Relaxed structures from a DFT study of an O vacancy holding one H in amorphous In-Ga-Zn oxide (In:Ga:Zn = 2:3:1)

They can include metastable forms and reference structures, such as a clean host or a free molecule. Learned potentials proposed many of the starting structures, and made any amorphous part.

A periodic cell (Ga36HIn24O101Zn12, charge +1), relaxed in r2SCAN:
174
Lattice="13.0351 0 0 0 13.0351 0 0 0 13.0351" pbc="T T T"
Ga 1.686 1.028 0.014
O 0.689 7.871 0.015
Ga 8.572 4.288 0.108
O 5.621 9.891 0.248
Ga 5.523 3.315 0.308
O 11.289 6.862 0.256
O 3.507 0.857 0.386
Ga 3.564 5.644 0.437
O 6.758 4.648 0.538
Ga 0.022 6.182 0.571
O 8.439 0.046 0.946
O 8.547 10.273 0.948
H 2.065 5.649 1.049
In 6.819 11.531 1.004
O 12.641 4.351 1.111
Ga 4.331 8.791 1.173
In 0.283 11.088 1.219
Zn 9.683 6.62 1.344
O 7.99 7.573 1.33
O 11.746 9.639 1.27
Ga 11.983 1.213 1.446
O 0.75 1.595 1.522
O 9.612 4.724 1.537
O 11.79 12.469 1.739
In 9.961 11.598 1.824
Ga 4.33 1.061 2.033
O 5.413 2.584 2.006
In 6.364 6.293 1.99
Zn 7.286 1.29 2.111
O 4.386 5.522 2.093
O 5.831 12.964 2.096
In 1.113 3.477 2.261
O 2.85 8.793 2.34
O 0.06 6.808 2.5
O 5.596 8.207 2.505
O 11.021 2.163 2.689
In 11.112 4.251 2.856
In 11.681 8.388 2.904
In 8.311 9.077 2.896
O 2.871 2.78 2.989
O 1.214 11.381 3.047
In 2.008 7.14 3.145
Zn 4.412 3.985 3.2
O 9.893 7.368 3.218
O 7.269 10.906 3.185
O 8.137 2.389 3.371
O 10.146 10.109 3.398
O 9.446 12.843 3.547
O 3.752 0.27 3.596
O 7.222 5.498 3.676
Ga 9.709 1.578 3.864
O 12.976 4.058 3.851
In 2.655 10.173 3.981
Zn 5.372 12.121 3.994
Ga 2.68 1.493 4.374
Zn 7.133 3.657 4.432
Zn 5.625 8.778 4.394
O 12.529 9.483 4.394
O 4.602 10.423 4.442
O 2.356 5.638 4.539
Ga 8.18 11.922 4.46
O 0.921 1 4.57
Ga 0.542 12.236 4.599
O 10.178 4.798 4.689
In 8.746 6.362 4.694
O 5.228 3.658 4.854
O 7.669 8.558 4.886
O 2.147 8.316 5.044
Ga 0.661 5.131 5.119
Ga 11.008 10.536 5.086
O 6.788 12.877 5.14
O 11.842 12.187 5.166
O 10.302 1.96 5.57
O 5.259 7.341 5.713
O 9.172 10.963 5.741
O 1.823 11.27 5.674
O 12.853 6.574 5.927
O 2.776 2.303 6.014
Zn 0.618 2.157 6.134
In 0.282 8.692 6.096
Ga 9.832 3.654 6.15
O 7.995 3.801 6.211
In 3.301 6.905 6.175
Ga 4.177 3.5 6.285
Ga 7.971 9.678 6.375
Zn 11.116 0.419 6.529
O 0.425 4.063 6.609
O 8.28 6.708 6.718
O 11.578 9.839 6.836
O 6.475 10.649 6.815
O 4.45 12.829 6.79
Ga 6.273 12.551 6.917
Ga 3.111 11.542 6.975
O 3.354 4.959 7.123
Ga 6.409 6.943 7.092
O 12.65 1.159 7.388
O 10.763 4.553 7.525
Ga 12.163 5.783 7.481
O 4.975 2.75 7.752
O 3.651 9.966 7.82
O 7.088 0.882 7.852
In 7.008 3.231 7.931
Ga 9.439 7.413 7.94
O 8.952 9.254 7.94
O 0.991 8.594 8.017
Zn 10.301 10.835 7.96
O 10.001 12.695 7.964
O 5.998 5.448 8.062
O 11.229 7.308 8.052
In 1.705 4.195 8.263
O 3.508 7.259 8.257
O 6.355 8.382 8.309
In 3.724 1.217 8.351
Ga 5.428 9.999 8.35
O 2.48 12.548 8.39
O 9.136 2.485 8.512
Ga 8.72 0.709 8.649
O 1.884 2.227 8.783
O 0.31 5.594 8.93
Ga 4.291 5.65 8.909
Ga 0.308 1.306 9.048
Ga 2.612 8.745 9.027
In 12.275 8.951 9.022
O 5.924 11.627 9.119
In 10.663 3.498 9.342
O 8.83 6.943 9.613
Zn 7.703 8.762 9.654
O 11.305 10.615 9.735
O 7.085 3.76 9.943
O 3.005 4.578 9.858
O 12.259 2.415 10.038
Ga 2.157 11.868 10.042
O 0.584 12.872 10.105
O 1.784 10.092 10.153
O 4.587 9.339 10.442
O 8.172 0.401 10.495
O 4.024 1.708 10.474
In 7.194 5.752 10.479
O 5.105 6.086 10.53
Ga 7.017 11.915 10.528
Ga 0.681 6.466 10.551
O 2.114 7.645 10.617
O 12.224 7.653 10.708
O 7.983 10.348 10.825
Zn 7.258 2.249 11.034
O 11.025 4.642 10.973
Ga 3.08 3.206 11.086
Zn 9.892 10.477 11.069
In 10.369 6.603 11.189
O 3.521 12.129 11.237
Ga 4.971 7.737 11.267
O 6.852 7.829 11.285
In 12.367 11.93 11.348
Ga 4.607 0.572 11.852
O 1.552 2.516 11.944
In 12.56 3.436 11.944
O 10.054 8.704 11.917
Ga 1.66 9.046 11.876
Ga 4.432 10.604 11.862
O 0.605 5.308 11.955
O 8.637 5.77 12.045
O 5.913 12.137 12.025
O 0.001 10.103 12.137
O 10.468 12.027 12.106
O 8.708 2.7 12.279
In 9.566 0.847 12.385
O 5.953 1.819 12.381
O 3.955 4.045 12.604
In 7.997 8.795 12.649
Ga 11.928 8.633 12.688
O 11.484 1.732 12.779
O 0.86 12.476 12.797
O 3.077 9.743 12.862
O 4.364 7.261 12.995

A periodic cell (Ga36HIn24O101Zn12, charge +1), relaxed in HSE06:
174
Lattice="13.0351 0 0 0 13.0351 0 0 0 13.0351" pbc="T T T"
Ga 1.676 1.026 0.016
Ga 8.578 4.278 0.12
O 11.278 6.861 0.244
Ga 5.519 3.33 0.308
O 5.561 9.944 0.3
O 3.499 0.847 0.379
Ga 3.577 5.654 0.441
O 6.772 4.643 0.547
Ga 0.008 6.178 0.558
O 8.453 0.051 0.949
O 8.55 10.295 0.932
In 6.815 11.528 1.001
O 12.642 4.358 1.109
H 2.077 5.668 1.06
Ga 4.313 8.788 1.185
In 0.248 11.114 1.233
O 8.004 7.593 1.344
O 11.793 9.622 1.263
Ga 11.966 1.227 1.444
Zn 9.688 6.615 1.361
O 0.732 1.602 1.517
O 9.623 4.721 1.541
O 11.734 12.481 1.695
In 9.905 11.643 1.879
Ga 4.351 1.034 2.004
O 5.399 2.569 1.988
In 6.381 6.293 1.996
Zn 7.294 1.292 2.121
O 4.437 5.485 2.059
O 5.85 12.957 2.103
In 1.087 3.479 2.259
O 2.843 8.785 2.362
O 0.051 6.831 2.477
O 5.581 8.179 2.494
O 11.018 2.166 2.707
In 11.102 4.245 2.867
In 11.685 8.397 2.893
In 8.338 9.088 2.898
O 2.835 2.819 3
O 1.188 11.366 3.059
Zn 4.409 3.966 3.191
In 1.96 7.168 3.164
O 9.906 7.385 3.226
O 7.315 10.91 3.171
O 8.132 2.394 3.389
O 10.164 10.124 3.381
O 3.749 0.291 3.57
O 9.427 12.861 3.588
O 7.248 5.513 3.675
O 12.965 4.099 3.833
Ga 9.702 1.594 3.885
In 2.644 10.172 3.986
Zn 5.349 12.139 4.014
Ga 2.677 1.509 4.351
Zn 5.624 8.775 4.371
O 12.517 9.452 4.402
O 4.595 10.42 4.388
Zn 7.138 3.678 4.456
O 2.34 5.67 4.534
Ga 8.167 11.917 4.484
O 0.934 0.997 4.585
Ga 0.554 12.239 4.615
O 10.16 4.807 4.689
In 8.752 6.385 4.691
O 5.229 3.683 4.851
O 7.679 8.56 4.869
Ga 0.669 5.116 5.129
O 2.132 8.324 5.06
Ga 11.016 10.528 5.084
O 11.854 12.173 5.175
O 6.772 12.851 5.164
O 10.301 1.972 5.581
O 5.251 7.362 5.721
O 9.171 10.939 5.73
O 1.851 11.288 5.669
O 12.857 6.552 5.941
O 2.81 2.29 5.999
Ga 9.832 3.665 6.148
In 0.257 8.66 6.096
Zn 0.677 2.127 6.186
O 8.001 3.787 6.242
In 3.305 6.898 6.159
Ga 4.19 3.504 6.284
Ga 7.968 9.665 6.371
Zn 11.124 0.423 6.535
O 0.456 4.046 6.606
O 8.267 6.72 6.707
O 11.562 9.814 6.821
O 6.471 10.628 6.812
O 4.457 12.818 6.816
Ga 3.111 11.545 6.992
Ga 6.274 12.533 6.952
O 3.348 4.958 7.103
Ga 6.397 6.945 7.095
O 12.663 1.135 7.406
O 10.786 4.521 7.525
Ga 12.161 5.771 7.488
O 4.988 2.737 7.738
O 3.649 9.973 7.839
O 7.103 0.877 7.852
In 7.01 3.214 7.947
Ga 9.415 7.406 7.946
O 8.941 9.241 7.936
Zn 10.302 10.83 7.946
O 9.984 12.688 7.947
O 5.969 5.446 8.034
O 11.205 7.288 8.032
O 0.955 8.615 8.013
O 3.478 7.254 8.237
In 3.721 1.23 8.341
In 1.723 4.212 8.261
O 6.346 8.374 8.324
Ga 5.427 9.992 8.356
O 2.49 12.56 8.397
O 9.131 2.476 8.574
Ga 8.724 0.701 8.662
O 1.879 2.237 8.736
O 0.315 5.586 8.925
Ga 4.296 5.671 8.91
Ga 2.577 8.737 9.004
In 12.236 8.916 9.007
Ga 0.324 1.3 9.059
O 5.961 11.618 9.101
In 10.688 3.476 9.334
O 8.825 6.932 9.622
Zn 7.692 8.755 9.67
O 11.31 10.589 9.708
O 3.032 4.567 9.845
O 7.076 3.776 9.943
O 12.274 2.408 10.044
Ga 2.182 11.867 10.041
O 0.612 12.873 10.121
O 1.822 10.095 10.15
O 8.164 0.396 10.496
O 3.999 1.699 10.465
In 7.205 5.75 10.501
O 5.134 6.127 10.51
O 4.638 9.358 10.479
Ga 7.017 11.907 10.536
Ga 0.663 6.461 10.552
O 2.081 7.648 10.588
O 12.197 7.625 10.68
O 7.991 10.345 10.826
Zn 7.268 2.255 11.034
O 11.025 4.627 10.955
Ga 3.089 3.209 11.092
Zn 9.899 10.492 11.053
In 10.373 6.58 11.194
Ga 5.008 7.756 11.29
O 6.885 7.83 11.332
In 12.389 11.903 11.321
O 3.529 12.127 11.25
Ga 4.606 0.576 11.844
O 1.556 2.514 11.945
In 12.559 3.434 11.939
O 0.589 5.295 11.945
O 10.075 8.71 11.905
Ga 1.654 9.042 11.857
Ga 4.412 10.602 11.892
O 8.65 5.752 12.048
O 10.487 12.079 12.005
O 5.923 12.152 12.027
O 13.032 10.091 12.109
O 8.692 2.683 12.309
In 9.575 0.849 12.383
O 5.926 1.847 12.357
O 3.961 4.063 12.591
Ga 11.936 8.628 12.679
In 8.064 8.791 12.655
O 11.46 1.775 12.796
O 0.834 12.478 12.815
O 3.051 9.725 12.861
O 4.359 7.272 12.992
O 0.675 7.846 13.002

A periodic cell (Ga36HIn24O101Zn12, net moment 1 μB), relaxed in r2SCAN:
174
Lattice="13.0351 0 0 0 13.0351 0 0 0 13.0351" pbc="T T T"
O 4.732 7.287 0.028
Ga 1.676 1.084 0.065
Ga 8.537 4.321 0.136
Ga 5.526 3.312 0.317
Ga 3.641 5.746 0.278
H 2.19 6.226 0.262
O 11.238 6.899 0.257
O 5.617 9.97 0.294
O 3.499 0.897 0.418
Ga 13.002 6.19 0.55
O 6.714 4.688 0.571
O 8.433 0.083 0.991
O 8.536 10.322 0.964
In 6.812 11.594 1.039
O 12.548 4.368 1.082
Ga 4.393 8.812 1.196
In 0.26 11.108 1.236
O 7.985 7.606 1.324
O 11.734 9.649 1.289
Zn 9.661 6.631 1.375
Ga 12 1.251 1.484
O 0.743 1.694 1.553
O 9.57 4.739 1.571
O 11.784 12.499 1.765
In 9.951 11.631 1.876
O 5.415 2.638 2.03
In 6.299 6.346 1.953
Ga 4.265 1.134 2.109
Zn 7.232 1.341 2.13
O 4.168 5.638 2.109
O 5.794 13.021 2.116
In 1.228 3.63 2.192
O 2.899 8.724 2.323
O 0.169 6.789 2.449
O 5.651 8.259 2.561
O 10.957 2.167 2.68
In 11.134 4.245 2.836
In 11.754 8.333 2.882
In 8.287 9.1 2.899
O 2.934 2.63 2.978
In 2.228 6.91 3.006
O 1.212 11.331 3.063
Zn 4.322 4.026 3.178
O 9.917 7.393 3.224
O 7.247 10.936 3.207
O 8.094 2.409 3.406
O 10.116 10.129 3.411
O 3.735 0.2 3.638
O 7.181 5.542 3.638
O 9.433 12.856 3.601
O 13.002 4.006 3.834
Ga 9.667 1.6 3.875
In 2.647 10.08 3.968
Zn 5.353 12.111 4.023
Ga 2.665 1.434 4.413
Zn 7.085 3.709 4.42
O 12.503 9.471 4.391
Zn 5.628 8.789 4.457
O 4.575 10.407 4.491
Ga 8.166 11.926 4.5
O 0.917 0.933 4.633
O 2.42 5.559 4.606
Ga 0.545 12.171 4.63
O 10.152 4.798 4.664
In 8.73 6.374 4.657
O 5.183 3.747 4.832
O 7.675 8.569 4.899
O 2.16 8.238 5.001
Ga 0.681 5.108 5.081
Ga 10.992 10.511 5.084
O 11.837 12.158 5.186
O 6.767 12.854 5.192
O 10.285 1.968 5.575
O 5.268 7.323 5.741
O 1.809 11.182 5.695
O 9.166 10.958 5.777
O 12.862 6.552 5.873
O 2.76 2.304 6.028
Zn 0.589 2.168 6.125
Ga 9.801 3.667 6.128
In 0.313 8.659 6.051
O 7.963 3.803 6.206
In 3.303 6.879 6.18
Ga 4.16 3.506 6.272
Ga 7.966 9.667 6.401
Zn 11.114 0.423 6.514
O 0.424 4.077 6.612
O 8.268 6.692 6.697
O 11.585 9.828 6.839
O 4.436 12.813 6.795
O 6.47 10.621 6.863
Ga 3.11 11.511 6.975
Ga 6.257 12.522 6.975
Ga 6.413 6.942 7.12
O 3.383 4.952 7.174
O 12.621 1.191 7.402
Ga 12.183 5.749 7.425
O 10.754 4.547 7.496
O 4.979 2.725 7.715
O 7.09 0.879 7.87
In 7.003 3.205 7.936
Ga 9.454 7.364 7.907
O 8.978 9.223 7.946
O 3.651 9.955 7.854
Zn 10.308 10.857 7.936
O 11.242 7.284 7.961
O 0.969 8.591 7.994
O 10 12.714 7.963
O 6.021 5.47 8.137
In 3.71 1.214 8.342
In 1.715 4.199 8.273
O 3.506 7.264 8.264
O 6.37 8.376 8.338
Ga 5.418 9.985 8.43
O 2.475 12.535 8.388
O 9.123 2.499 8.523
Ga 8.725 0.722 8.663
O 1.879 2.23 8.79
O 0.295 5.582 8.912
In 12.217 8.948 8.95
Ga 4.288 5.676 8.953
Ga 2.565 8.729 9.005
Ga 0.301 1.313 9.055
O 5.912 11.672 9.107
In 10.681 3.504 9.312
O 8.869 6.89 9.581
Zn 7.778 8.787 9.625
O 11.316 10.64 9.71
O 3.012 4.585 9.88
O 7.04 3.741 9.95
Ga 2.16 11.87 10.047
O 12.244 2.404 10.055
O 0.592 12.879 10.111
O 1.813 10.09 10.158
In 7.199 5.746 10.423
O 8.173 0.427 10.508
O 4.016 1.705 10.48
Ga 0.626 6.483 10.529
O 4.702 9.403 10.455
Ga 7.006 11.951 10.526
O 5.108 6.144 10.568
O 2.072 7.643 10.591
O 12.168 7.661 10.642
O 7.991 10.397 10.8
O 10.967 4.618 10.973
Zn 9.898 10.53 11.026
Zn 7.257 2.249 11.052
Ga 3.082 3.209 11.104
In 10.354 6.592 11.2
O 6.974 7.868 11.236
Ga 5.114 7.812 11.286
O 3.493 12.137 11.28
In 12.365 11.989 11.379
Ga 4.587 0.588 11.883
O 0.494 5.324 11.922
O 10.06 8.753 11.888
Ga 1.636 9.046 11.856
Ga 4.437 10.63 11.887
O 1.543 2.543 11.951
In 12.516 3.441 11.967
O 8.602 5.766 12.031
O 5.906 12.166 12.023
O 13.029 10.154 12.146
O 10.456 12.059 12.098
O 8.662 2.712 12.343
In 9.558 0.873 12.428
O 5.951 1.817 12.399
O 3.994 4.06 12.594
Ga 11.888 8.683 12.678
In 8.041 8.844 12.655
O 11.482 1.722 12.799
O 3.113 9.651 12.817
O 0.846 12.529 12.842
O 0.602 7.895 12.981

A periodic cell (Ga36HIn24O101Zn12, net moment 1 μB), relaxed in HSE06:
174
Lattice="13.0351 0 0 0 13.0351 0 0 0 13.0351" pbc="T T T"
O 4.744 7.299 0.033
Ga 1.669 1.089 0.071
Ga 8.532 4.319 0.146
H 2.208 6.278 0.238
O 11.223 6.896 0.246
Ga 5.522 3.328 0.313
Ga 3.648 5.761 0.281
O 3.492 0.896 0.413
O 5.544 10.032 0.352
Ga 12.984 6.177 0.537
O 6.715 4.694 0.588
O 8.533 10.347 0.947
O 8.443 0.089 0.996
In 6.802 11.6 1.038
O 12.518 4.369 1.073
Ga 4.378 8.807 1.213
O 8.003 7.63 1.338
O 11.784 9.621 1.294
In 0.228 11.129 1.257
Zn 9.665 6.628 1.395
Ga 11.988 1.265 1.482
O 0.726 1.72 1.543
O 9.566 4.74 1.576
O 11.733 12.51 1.722
In 9.896 11.679 1.926
O 5.406 2.635 2.013
In 6.308 6.351 1.961
Ga 4.269 1.131 2.093
Zn 7.23 1.347 2.146
O 4.183 5.638 2.102
O 5.802 13.026 2.117
In 1.22 3.66 2.173
O 0.176 6.8 2.42
O 2.896 8.694 2.35
O 5.646 8.24 2.553
O 10.95 2.165 2.695
In 11.126 4.234 2.834
In 11.777 8.321 2.875
In 8.315 9.117 2.898
O 2.917 2.636 2.96
In 2.222 6.877 2.979
O 1.19 11.306 3.079
Zn 4.311 4.014 3.167
O 9.939 7.407 3.233
O 7.284 10.943 3.192
O 8.087 2.416 3.425
O 10.127 10.15 3.394
O 3.73 0.216 3.618
O 7.202 5.562 3.638
O 9.412 12.877 3.639
O 12.993 4.044 3.808
Ga 9.659 1.617 3.895
In 2.63 10.056 3.981
Zn 5.327 12.118 4.028
Ga 2.657 1.446 4.385
Zn 7.087 3.733 4.44
Zn 5.631 8.786 4.439
O 12.486 9.433 4.401
O 4.564 10.397 4.434
Ga 8.151 11.922 4.519
O 0.927 0.924 4.648
O 2.407 5.583 4.606
Ga 0.559 12.168 4.648
O 10.137 4.804 4.658
In 8.74 6.394 4.651
O 5.18 3.771 4.826
O 7.687 8.578 4.882
O 2.146 8.242 5.032
Ga 0.685 5.091 5.086
Ga 10.997 10.502 5.078
O 11.85 12.14 5.193
O 6.746 12.831 5.204
O 10.284 1.979 5.586
O 1.837 11.197 5.694
O 5.262 7.343 5.752
O 9.163 10.941 5.764
O 12.861 6.527 5.886
O 2.785 2.3 6.002
Ga 9.803 3.677 6.124
In 0.29 8.621 6.052
Zn 0.649 2.136 6.183
O 7.97 3.792 6.233
In 3.307 6.876 6.168
Ga 4.172 3.507 6.269
Ga 7.966 9.662 6.397
Zn 11.122 0.426 6.517
O 0.451 4.061 6.61
O 8.26 6.707 6.683
O 11.569 9.8 6.822
O 4.439 12.806 6.826
O 6.469 10.607 6.861
Ga 3.108 11.516 6.996
Ga 6.256 12.51 6.994
Ga 6.406 6.95 7.124
O 3.386 4.952 7.159
O 12.635 1.161 7.422
Ga 12.182 5.733 7.433
O 10.775 4.515 7.497
O 4.991 2.711 7.699
O 7.107 0.871 7.863
In 7.011 3.173 7.944
O 11.222 7.263 7.943
Ga 9.436 7.362 7.909
O 8.968 9.212 7.94
O 3.649 9.963 7.876
Zn 10.319 10.85 7.925
O 9.987 12.703 7.948
O 0.94 8.612 7.99
O 6.007 5.483 8.13
O 3.48 7.259 8.249
In 3.711 1.225 8.344
In 1.734 4.214 8.269
O 6.363 8.377 8.353
Ga 5.418 9.985 8.436
O 2.485 12.545 8.404
O 9.127 2.483 8.572
Ga 8.731 0.709 8.675
O 1.875 2.236 8.739
O 0.302 5.571 8.907
In 12.187 8.912 8.937
Ga 4.295 5.697 8.955
Ga 2.536 8.721 8.989
Ga 0.317 1.307 9.069
O 5.942 11.662 9.1
In 10.7 3.48 9.307
O 8.865 6.883 9.583
Zn 7.773 8.788 9.637
O 11.326 10.61 9.685
O 7.043 3.748 9.937
O 3.04 4.572 9.866
O 12.259 2.401 10.058
Ga 2.18 11.866 10.053
O 0.615 12.88 10.131
O 1.841 10.091 10.161
In 7.205 5.744 10.418
O 8.164 0.423 10.507
O 3.991 1.697 10.477
Ga 0.607 6.473 10.532
O 4.742 9.419 10.495
Ga 7.006 11.943 10.539
O 5.135 6.178 10.556
O 2.037 7.642 10.564
O 12.139 7.625 10.612
O 8.005 10.4 10.799
Zn 7.268 2.255 11.049
O 10.97 4.606 10.954
Zn 9.911 10.547 11.01
Ga 3.089 3.214 11.113
In 10.352 6.569 11.202
Ga 5.154 7.829 11.309
O 7.009 7.875 11.274
O 3.496 12.132 11.3
In 12.39 11.97 11.372
Ga 1.628 9.036 11.842
Ga 4.586 0.59 11.882
O 1.546 2.54 11.947
O 0.491 5.307 11.918
O 10.087 8.764 11.881
Ga 4.409 10.624 11.92
In 12.512 3.439 11.965
O 8.605 5.742 12.018
O 10.474 12.116 12.001
O 5.916 12.182 12.027
O 13.027 10.148 12.137
In 9.563 0.88 12.433
O 5.925 1.848 12.371
O 8.642 2.701 12.375
O 3.999 4.082 12.586
Ga 11.893 8.678 12.677
In 8.107 8.843 12.66
O 11.458 1.758 12.813
O 3.085 9.624 12.821
O 0.583 7.864 12.928
O 0.824 12.536 12.871

A periodic cell (Ga36HIn24O101Zn12, charge -1), relaxed in r2SCAN:
174
Lattice="13.0351 0 0 0 13.0351 0 0 0 13.0351" pbc="T T T"
O 0.57 7.876 0.011
Ga 1.697 1.117 0.083
Ga 8.587 4.304 0.093
Ga 3.8 5.735 0.082
O 4.911 7.333 0.086
O 11.165 6.902 0.203
Ga 5.581 3.266 0.296
O 3.521 0.917 0.419
O 5.5 10.047 0.427
O 6.774 4.635 0.516
Ga 12.895 6.166 0.567
O 8.447 0.082 1.014
O 12.451 4.335 1.047
O 8.518 10.317 0.963
In 6.808 11.604 1.052
In 0.254 11.101 1.248
O 8.008 7.584 1.258
Ga 4.42 8.762 1.31
O 11.668 9.684 1.287
Zn 9.667 6.604 1.411
Ga 12.05 1.275 1.515
O 0.773 1.807 1.539
O 9.561 4.716 1.572
O 11.807 12.518 1.809
O 4.328 5.534 1.922
In 6.354 6.321 1.886
In 9.975 11.603 1.878
O 5.477 2.609 2.017
Ga 4.265 1.147 2.124
In 1.295 3.797 2.121
O 5.786 13.018 2.137
Zn 7.228 1.331 2.164
O 12.94 6.759 2.47
O 2.958 8.467 2.453
In 2.154 6.543 2.639
O 5.794 8.262 2.605
O 10.964 2.174 2.686
In 11.165 4.259 2.836
O 2.969 2.634 2.931
In 11.663 8.377 2.914
In 8.189 9.076 2.887
Zn 4.38 4.008 3.107
O 1.223 11.269 3.065
O 9.815 7.422 3.235
O 7.24 10.948 3.205
O 8.101 2.387 3.444
O 10.07 10.12 3.431
O 3.719 0.214 3.647
O 7.181 5.527 3.616
O 9.45 12.847 3.608
O 0.001 4 3.829
Ga 9.689 1.592 3.879
In 2.593 9.95 4.003
Zn 5.311 12.084 4.007
Ga 2.633 1.471 4.367
Zn 7.085 3.708 4.417
O 12.474 9.49 4.41
O 4.542 10.37 4.426
Zn 5.607 8.766 4.496
Ga 8.155 11.936 4.487
O 0.888 0.95 4.583
O 2.376 5.694 4.615
Ga 0.563 12.175 4.616
O 10.14 4.809 4.657
In 8.692 6.373 4.674
O 5.177 3.767 4.804
O 7.658 8.588 4.935
Ga 0.662 5.17 5.049
Ga 10.973 10.535 5.089
O 11.852 12.166 5.196
O 6.738 12.848 5.17
O 2.137 8.387 5.299
O 10.298 1.975 5.584
O 1.827 11.251 5.683
O 5.264 7.311 5.775
O 9.149 10.997 5.794
O 12.776 6.562 5.866
O 2.724 2.35 5.984
Zn 0.554 2.221 6.054
Ga 9.799 3.676 6.115
In 0.236 8.651 6.1
Ga 4.144 3.525 6.238
O 7.958 3.805 6.216
In 3.277 6.906 6.176
Ga 7.958 9.697 6.407
Zn 11.147 0.435 6.52
O 0.419 4.123 6.598
O 8.245 6.689 6.713
O 11.538 9.825 6.845
O 4.428 12.818 6.802
O 6.455 10.637 6.883
Ga 3.092 11.521 6.984
Ga 6.248 12.532 6.954
O 3.409 4.971 7.172
Ga 6.397 6.973 7.161
O 12.656 1.23 7.389
Ga 12.18 5.73 7.429
O 10.746 4.531 7.5
O 4.982 2.718 7.661
O 7.104 0.871 7.851
In 7.002 3.176 7.939
Ga 9.452 7.37 7.897
O 8.97 9.231 7.947
O 3.632 9.982 7.897
Zn 10.308 10.874 7.942
O 11.237 7.273 7.991
O 10.031 12.734 7.975
O 0.911 8.607 8.053
In 1.737 4.201 8.24
O 6.029 5.532 8.236
In 3.734 1.211 8.345
O 3.487 7.281 8.292
O 6.342 8.409 8.373
O 2.485 12.544 8.416
Ga 5.396 10.019 8.464
O 9.103 2.492 8.565
Ga 8.728 0.707 8.671
O 1.911 2.242 8.807
O 0.297 5.558 8.916
Ga 0.333 1.313 9.049
Ga 4.27 5.724 9.004
Ga 2.522 8.733 9.016
In 12.181 8.944 9.007
O 5.889 11.703 9.125
In 10.696 3.474 9.31
O 8.862 6.886 9.561
Zn 7.792 8.802 9.614
O 11.326 10.675 9.713
O 6.975 3.717 9.95
O 3.02 4.577 9.87
O 12.248 2.369 10.061
Ga 2.179 11.867 10.072
O 0.604 12.877 10.119
O 1.835 10.093 10.205
In 7.171 5.736 10.392
O 8.182 0.398 10.505
O 4.057 1.668 10.466
Ga 0.614 6.45 10.538
O 4.723 9.447 10.538
Ga 6.988 11.943 10.544
O 2.021 7.645 10.593
O 5.07 6.174 10.655
O 12.166 7.64 10.667
O 8.002 10.408 10.792
Zn 7.291 2.228 11.032
O 10.992 4.609 10.95
Zn 9.9 10.58 11.011
Ga 3.109 3.175 11.069
In 10.347 6.575 11.167
O 7.023 7.878 11.217
Ga 5.175 7.865 11.334
O 3.476 12.133 11.347
In 12.389 12.018 11.419
O 10.09 8.789 11.834
Ga 4.614 0.571 11.898
O 1.562 2.533 11.918
Ga 1.616 9.007 11.893
In 12.517 3.423 11.979
O 0.474 5.321 11.953
O 8.604 5.733 11.969
Ga 4.368 10.617 11.994
O 5.915 12.143 12.048
O 10.476 12.052 12.138
O 13.029 10.154 12.173
O 8.74 2.712 12.264
O 6.016 1.76 12.397
In 9.581 0.866 12.463
O 4.081 3.979 12.517
In 8.121 8.835 12.628
H 2.45 6.292 12.732
Ga 11.868 8.685 12.695
O 11.519 1.679 12.809
O 3.054 9.597 12.9
O 0.852 12.558 12.887
